Relaxed crystal structures

PtSiS (Pmn21), relaxed in r2SCAN+rVV10:
{"group": "Pmn2_1", "cell": {"a": 3.614, "b": 4.808, "c": 5.752}, "sites": [["Pt", "2a", 0, 0.7662, 0], ["Si", "2a", 0, 0.9434, 0.3844], ["S", "2a", 0, 0.57, 0.6095]]}
